Relaxed point defects in Ta3Al2C (P4132)

Each is one defect in a periodic cell, named by the atoms that it adds and removes. Nearby atoms may have rearranged, and its site needn't be the most stable one. Unless it was free, the lattice is the bulk crystal's, which may come from another functional.

One Ta vacancy (Al16C8Ta23), relaxed in r2SCAN:
47
Lattice="-7.0587 -7.0587 0 0 7.0587 7.0587 -7.0587 0 -7.0587" pbc="T T T"
Al -13.625 -6.555 -6.561
Ta -10.245 -2.608 -4.984
C -11.445 -4.459 -4.416
Ta -8.504 -0.284 -4.409
Al -7.552 -3.014 -4.032
Ta -9.705 -4.963 -3.226
Al -11.089 -0.503 -3.037
Al -3.987 -0.519 -3.038
Ta -12.045 -3.241 -2.701
C -7.967 0.878 -2.694
Al -9.324 -2.259 -2.262
Ta -6.778 -0.833 -2.091
Ta -7.371 -4.407 -1.458
Ta -7.366 2.594 -1.476
Al -4.822 1.272 -1.318
C -6.176 -2.649 -0.884
Ta -2.08 0.315 -0.886
C -6.176 4.401 -0.893
Ta -9.167 0.31 -0.843
Al -10.105 -4.038 -0.514
Al -10.088 3.032 -0.494
Ta -11.47 -1.472 -0.332
Ta -4.418 -1.451 -0.32
Ta -7.935 -2.085 0.314
Ta -7.942 4.962 0.292
Al -6.553 0.498 0.485
Ta -5.574 -3.856 0.931
C -9.711 -0.897 0.886
C -2.642 -0.878 0.868
Ta -5.619 3.211 0.879
Al -1.307 2.256 1.246
Al -8.322 2.257 1.262
Ta -3.849 0.89 1.447
Ta -10.908 0.885 1.48
Ta -3.214 4.408 2.08
Al -5.8 -1.279 2.263
Al -5.786 5.792 2.268
C -4.416 2.648 2.647
Ta -8.504 -0.317 2.654
Al -7.531 -3.082 3.037
Ta -6.176 1.448 3.213
Ta -2.648 2.068 3.86
C -7.937 0.882 4.413
Ta -4.982 3.836 4.417
Al -2.247 4.78 4.785
Ta -6.734 -0.885 4.976
Al -4.801 1.262 5.809

One Al vacancy (Al15C8Ta24), relaxed in r2SCAN:
47
Lattice="-7.0587 -7.0587 0 0 7.0587 7.0587 -7.0587 0 -7.0587" pbc="T T T"
Ta -10.275 -2.657 -4.983
C -11.48 -4.421 -4.421
Ta -8.537 -0.334 -4.365
Al -7.516 -2.991 -4.044
Ta -6.175 1.46 -3.826
Ta -9.715 -4.983 -3.216
Al -4.064 -0.519 -3.067
Al -11.103 -0.457 -2.991
Ta -12.042 -3.216 -2.657
C -7.937 0.886 -2.636
Al -9.329 -2.27 -2.27
Ta -6.743 -0.887 -2.081
Ta -7.393 -4.365 -1.479
Ta -7.371 2.653 -1.451
Al -4.783 1.268 -1.27
C -6.173 -2.636 -0.878
Ta -9.139 0.315 -0.887
Ta -2.087 0.3 -0.91
C -6.168 4.433 -0.864
Al -10.05 -4.044 -0.457
Al -10.126 2.994 -0.519
Ta -11.424 -1.479 -0.334
Ta -4.406 -1.451 -0.313
Ta -7.946 -2.081 0.315
Ta -7.969 4.972 0.3
Al -6.559 0.5 0.5
Ta -5.598 -3.826 0.883
C -9.695 -0.878 0.886
C -2.626 -0.864 0.891
Ta -5.605 3.225 0.881
Al -1.069 2.063 1.181
Al -8.329 2.276 1.268
Ta -10.885 0.883 1.46
Ta -3.833 0.881 1.453
Ta -3.223 4.422 2.08
Al -5.878 5.99 2.063
Al -5.791 -1.27 2.276
Ta -8.509 -0.313 2.653
C -4.407 2.652 2.652
Al -7.578 -3.067 2.994
Ta -6.178 1.453 3.225
Ta -2.636 2.08 3.836
C -7.922 0.891 4.433
Ta -4.978 3.836 4.422
Al -2.266 4.792 4.792
Ta -6.758 -0.91 4.972
Al -4.995 1.181 5.99
